Relaxed point defects in Na2Ti4O9 (P21/m)

Each is one defect in a periodic cell, named by the atoms that it adds and removes. Nearby atoms may have rearranged, and its site needn't be the most stable one. Unless it was free, the lattice is the bulk crystal's, which may come from another functional.

One interstitial He atom (HeNa12O54Ti24), relaxed in r2SCAN with the lattice free:
91
Lattice="8.8961 0 -0.1078 0 11.2972 0 -12.4356 11.2972 11.492" pbc="T T T"
O 7.532 2.817 0.195
O 7.53 6.582 0.191
O 7.53 10.35 0.191
Na 5.798 0.934 0.647
Na 5.798 4.701 0.647
Na 5.794 8.466 0.623
O 3.585 4.699 1.339
O 3.582 8.466 1.328
O 3.585 12.233 1.339
O 1.322 2.817 1.62
Ti 1.893 4.701 1.619
O 1.316 6.583 1.613
Ti 1.889 8.466 1.609
O 1.316 10.349 1.613
Ti 1.893 12.231 1.619
Ti -0.642 2.817 1.888
Ti -0.646 6.582 1.885
Ti -0.646 10.35 1.885
O -0.365 4.699 2.301
O -0.379 8.466 2.295
O -0.365 12.233 2.301
O -2.486 2.817 2.727
O -2.492 6.574 2.724
O -2.492 10.358 2.724
O 1.954 4.704 3.64
O 1.938 8.466 3.619
O 1.954 12.228 3.64
Na 4.179 4.696 3.742
Na 4.177 8.466 3.723
Na 4.179 12.236 3.742
O -0.186 6.583 4.111
O -0.186 10.35 4.111
O -0.178 14.115 4.117
Ti 0.341 4.701 4.321
Ti 0.328 8.466 4.31
Ti 0.341 12.231 4.321
Ti -2.235 6.58 4.481
Ti -2.235 10.352 4.481
Ti -2.229 14.115 4.485
O -1.869 8.466 4.781
O -1.858 12.233 4.788
O -1.858 15.996 4.788
O -3.981 6.575 5.183
O -3.981 10.357 5.183
O -3.979 14.115 5.183
He -5.874 8.466 5.991
O 0.424 8.466 6.202
O 0.434 12.229 6.211
O 0.434 16.001 6.211
O -1.69 6.583 6.604
O -1.69 10.35 6.604
O -1.683 14.115 6.607
Ti -1.322 8.466 6.906
Ti -1.315 12.232 6.91
Ti -1.315 15.997 6.91
Ti -3.885 10.356 7.075
Ti -3.888 14.115 7.073
Ti -3.885 17.873 7.075
O -3.372 8.466 7.277
O -3.363 12.235 7.278
O -3.363 15.995 7.278
Na -7.73 10.353 7.656
Na -7.725 14.115 7.651
Na -7.73 17.876 7.656
O -5.498 10.372 7.759
O -5.5 14.115 7.754
O -5.498 17.857 7.759
O -1.058 12.228 8.668
O -1.058 16.001 8.668
O -1.062 19.763 8.663
O -3.181 10.35 9.091
O -3.179 14.115 9.092
O -3.181 17.879 9.091
Ti -2.904 12.233 9.507
Ti -2.904 15.996 9.507
Ti -2.909 19.763 9.5
Ti -5.443 10.352 9.773
O -4.866 12.234 9.779
Ti -5.442 14.115 9.777
O -4.866 15.995 9.779
Ti -5.443 17.877 9.773
O -4.873 19.763 9.768
O -7.135 10.348 10.054
O -7.133 14.115 10.056
O -7.135 17.881 10.054
Na -9.348 17.879 10.748
Na -9.348 21.647 10.748
Na -9.343 14.115 10.76
O -11.079 12.235 11.201
O -11.079 15.995 11.201
O -11.087 19.763 11.195
